Relaxed surfaces of Y4Mg3Si2 (P2/m)

Miller indices refer to the conventional cell with roughly a = 7.4 Å, b = 4.0 Å, c = 8.0 Å, beta = 110.0°. A slab's termination, or an adsorbate's site, needn't be the most stable one. Unless it was free, the lattice is the bulk crystal's, which may come from another functional.

A (10-1) slab (18 Mg, 12 Si and 24 Y atoms), relaxed in r2SCAN:
54
Lattice="4.1025 0 0 0 17.7666 0 0 0 33.7499" pbc="T T F"
Mg 2.051 1.82 7.443
Mg 2.051 5.543 9.11
Mg 2.051 14.61 9.082
Y 0 17.354 9.09
Y 0 8.33 9.172
Y 0 3.023 9.61
Y 0 11.895 9.667
Si 2.051 10.059 10.396
Si 2.051 1.219 10.539
Si 2.051 7.781 11.109
Si 2.051 16.687 11.081
Y 0 14.739 11.605
Y 0 5.858 11.674
Mg 2.051 12.257 12.347
Mg 2.051 3.373 12.389
Y 0 0.613 12.603
Y 0 9.508 12.566
Mg 2.051 6.958 13.827
Mg 2.051 15.8 13.786
Y 0 13.301 15.034
Y 0 4.445 15.097
Mg 2.051 10.536 15.137
Mg 2.051 1.662 15.193
Y 0 16.908 15.932
Y 0 8.029 15.97
Si 2.051 6.14 16.635
Si 2.051 15.004 16.584
Si 2.051 12.698 17.115
Si 2.051 3.834 17.166
Y 0 1.931 17.818
Y 0 10.809 17.78
Mg 2.051 8.302 18.612
Mg 2.051 17.176 18.557
Y 0 5.537 18.716
Y 0 14.393 18.653
Mg 2.051 11.88 19.922
Mg 2.051 3.038 19.964
Y 0 0.459 21.147
Y 0 9.33 21.184
Mg 2.051 6.581 21.403
Mg 2.051 15.465 21.36
Y 0 4.099 22.144
Y 0 12.981 22.076
Si 2.051 11.057 22.641
Si 2.051 2.151 22.669
Si 2.051 17.619 23.211
Si 2.051 8.779 23.354
Y 0 6.943 24.083
Y 0 15.816 24.14
Y 0 10.508 24.578
Mg 2.051 13.295 24.64
Y 0 1.484 24.66
Mg 2.051 4.228 24.667
Mg 2.051 17.018 26.307

A (10-2) slab (18 Mg, 12 Si and 24 Y atoms), relaxed in r2SCAN:
54
Lattice="4.1025 0 0 0 28.382 0 0 0 26.8492" pbc="T T F"
Mg 2.051 3.332 7.551
Y 0 0.529 7.979
Y 0 14.438 8.084
Y 0 25.377 8.829
Mg 2.051 22.71 8.922
Mg 2.051 8.403 9.045
Y 0 11.074 8.964
Si 2.051 27.308 9.264
Si 2.051 12.981 9.463
Si 2.051 1.219 9.949
Si 2.051 15.327 9.942
Y 0 17.317 9.87
Y 0 3.249 9.987
Mg 2.051 20.036 10.493
Mg 2.051 5.75 10.589
Mg 2.051 25.256 11.291
Mg 2.051 11.037 11.487
Y 0 22.503 11.518
Y 0 28.119 11.469
Y 0 13.893 11.577
Y 0 8.289 11.68
Mg 2.051 16.459 12.499
Mg 2.051 2.285 12.555
Y 0 19.034 12.865
Y 0 4.844 13.065
Si 2.051 21.03 13.144
Si 2.051 6.836 13.3
Si 2.051 23.367 13.549
Si 2.051 9.173 13.705
Y 0 25.359 13.784
Y 0 11.168 13.984
Mg 2.051 27.917 14.294
Mg 2.051 13.743 14.351
Y 0 21.913 15.169
Y 0 7.699 15.332
Y 0 16.31 15.272
Y 0 2.083 15.38
Mg 2.051 19.165 15.363
Mg 2.051 4.946 15.558
Mg 2.051 24.452 16.261
Mg 2.051 10.167 16.356
Si 2.051 0.602 16.901
Si 2.051 14.875 16.907
Y 0 26.953 16.862
Y 0 12.886 16.979
Si 2.051 17.222 17.386
Si 2.051 2.895 17.585
Mg 2.051 21.799 17.804
Mg 2.051 7.492 17.927
Y 0 19.128 17.885
Y 0 4.826 18.021
Y 0 15.764 18.766
Y 0 1.291 18.87
Mg 2.051 26.87 19.298

A (20-3) slab (15 Mg, 10 Si and 20 Y atoms), relaxed in r2SCAN with the first 25 atoms held:
45
Lattice="4.1025 0 0 0 22.5281 0 0 0 29.3051" pbc="T T F"
Y 0 0.037 11.955
Si 2.051 7.364 12.434
Y 0 11.733 12.425
Mg 2.051 14.334 12.382
Mg 2.051 19.81 12.5
Mg 2.051 2.757 12.618
Y 0 5.359 12.575
Si 2.051 9.728 12.566
Y 0 17.055 13.045
Y 0 8.583 14.38
Mg 2.051 0.352 14.807
Mg 2.051 5.828 14.925
Si 2.051 15.91 14.859
Y 0 20.279 14.85
Mg 2.051 11.303 15.043
Y 0 13.904 15
Si 2.051 18.274 14.991
Y 0 3.072 15.47
Y 0 17.129 16.805
Mg 2.051 8.898 17.232
Si 2.051 1.928 17.284
Y 0 6.297 17.275
Si 2.051 4.291 17.416
Mg 2.051 14.374 17.35
Y 0 22.45 17.425
Mg 2.051 2.893 7.48
Y 0 0.17 8.414
Y 0 3.216 9.884
Mg 2.051 5.784 9.961
Mg 2.051 11.292 9.964
Y 0 19.388 10.022
Si 2.051 21.365 9.983
Si 2.051 1.222 10.213
Mg 2.051 16.747 10.431
Y 0 8.573 10.744
Mg 2.051 19.732 17.373
Y 0 11.561 17.765
Y 0 3.141 19.047
Mg 2.051 17.396 19.387
Si 2.051 10.407 19.603
Si 2.051 12.806 19.714
Mg 2.051 5.728 19.798
Y 0 14.766 19.84
Y 0 8.457 19.99
Y 0 11.592 21.289
